Relaxed surfaces of GaAl2As3 (Imm2)

Miller indices refer to the conventional cell with roughly a = 4.0 Å, b = 12.0 Å, c = 5.7 Å. A slab's termination, or an adsorbate's site, needn't be the most stable one. Unless it was free, the lattice is the bulk crystal's, which may come from another functional.

A (010) slab (6 Al, 9 As and 3 Ga atoms), relaxed in r2SCAN with the first 6 atoms held:
18
Lattice="4.0154 0 0 0 5.6686 0 0 0 30.002" pbc="T T F"
As 0 1.418 12.994
Al 2.008 2.833 12.993
As 2.008 4.252 15
Al 0 5.668 15.001
As 0 1.416 17.009
Ga 2.008 2.836 17.009
As 2.008 4.094 6.769
Al 0 5.251 7.445
Al 2.008 2.856 8.895
As 0 1.438 8.996
As 2.008 4.226 10.967
Ga 0 5.657 11.006
As 2.008 4.23 19.039
Al 0 5.655 18.994
As 0 1.431 21
Al 2.008 2.846 21.106
Ga 0 5.249 22.558
As 2.008 4.083 23.243

A (100) slab (12 Al, 18 As and 6 Ga atoms), relaxed in r2SCAN:
36
Lattice="5.6686 0 0 0 12.0463 0 0 0 23.9786" pbc="T T F"
As 1.477 2.006 6.748
As 1.499 6.023 6.748
As 1.477 10.04 6.748
Ga 0.315 0 7.441
Al 0.326 4.023 7.438
Al 0.326 8.023 7.438
Al 2.72 2.01 8.874
Ga 2.724 6.023 8.894
Al 2.72 10.036 8.874
As 4.135 0 9.003
As 4.147 4.015 9.002
As 4.147 8.031 9.002
As 1.339 2.01 10.942
As 1.339 10.036 10.942
Ga 5.579 0 11.019
Al 5.573 4.014 11.027
As 1.333 6.023 10.955
Al 5.573 8.032 11.027
As 4.168 0 13.023
Al 2.739 2.009 12.952
As 4.173 4.013 13.037
Ga 2.744 6.023 12.96
As 4.173 8.034 13.037
Al 2.739 10.037 12.952
As 1.313 2.008 14.977
As 1.301 6.023 14.975
As 1.313 10.039 14.977
Ga 5.558 0 15.085
Al 5.554 4.013 15.104
Al 5.554 8.033 15.104
Al 3.16 2 16.541
Ga 3.149 6.023 16.537
Al 3.16 10.046 16.541
As 4.334 0 17.23
As 4.311 4.017 17.23
As 4.311 8.029 17.23

A (132) slab (12 Al, 18 As and 6 Ga atoms), relaxed in r2SCAN with the first 12 atoms held:
36
Lattice="6.9529 0 0 -0.0082 9.8299 0 0 0 23.9718" pbc="T T F"
Al 3.479 0.004 10.982
As 3.475 2.46 10.983
Ga 5.793 3.279 10.984
As 5.792 5.738 10.982
Al 1.156 6.557 10.982
As 1.154 9.013 10.984
Al 0.004 0.006 12.988
As 0.002 2.463 12.99
Al 2.32 3.283 12.988
As 2.316 5.739 12.989
Ga 4.633 6.558 12.99
As 4.632 9.017 12.988
As 3.356 2.544 6.764
As 5.671 5.823 6.768
As 1.021 9.105 6.758
Al 3.154 0.232 7.431
Al 5.465 3.508 7.441
Ga 0.834 6.788 7.424
Al 2.359 3.254 8.901
Al 4.665 6.529 8.905
Ga 0.027 9.811 8.912
As 0.034 2.442 8.985
As 2.341 5.717 8.988
As 4.655 8.991 8.986
As 3.51 2.443 14.979
As 5.826 5.72 14.989
As 1.179 8.997 14.99
Al 5.831 3.258 15.067
Al 1.197 6.536 15.066
Ga 3.506 9.81 15.065
Al 6.629 0.236 16.546
Ga 1.999 3.509 16.539
Al 4.313 6.792 16.539
As 6.836 2.554 17.209
As 2.196 5.824 17.205
As 4.502 9.107 17.215

A (011) slab (12 Al, 18 As and 6 Ga atoms), relaxed in r2SCAN with the first 12 atoms held:
36
Lattice="6.9529 0 0 -2.319 7.6887 0 0 0 28.0423" pbc="T T F"
Ga 2.311 0.697 12.099
Ga 1.152 4.541 12.099
As 4.629 1.396 12.526
As 3.469 5.24 12.526
Al 4.625 3.492 13.807
Al 3.465 7.336 13.807
As 1.149 0.347 14.236
As -0.01 4.191 14.236
Al 1.147 2.443 15.516
Al -0.013 6.287 15.516
As 3.463 3.142 15.943
As 2.304 6.986 15.943
As 2.542 0.739 7.186
As 1.399 4.635 7.202
Ga 0.227 0.864 7.601
Ga -0.46 3.249 7.587
Al 2.409 2.806 8.529
Al 1.105 6.631 8.571
As 4.667 3.53 9.177
As 3.446 7.316 9.154
Al 5.812 1.741 10.415
Al 4.682 5.63 10.395
As 1.209 2.459 10.786
As 0.04 6.306 10.816
Ga 4.613 1.4 17.17
Ga 3.497 5.238 17.215
As -0.026 2.122 17.602
As -1.149 5.913 17.793
Al 0.935 0.385 18.984
Al -0.02 4.074 19.068
As 3.291 1.013 19.305
As 2.365 4.9 19.483
Al 3.92 3.143 20.2
Al 2.635 7.23 20.196
As -0.173 0.708 21.214
As -0.873 3.14 21.238
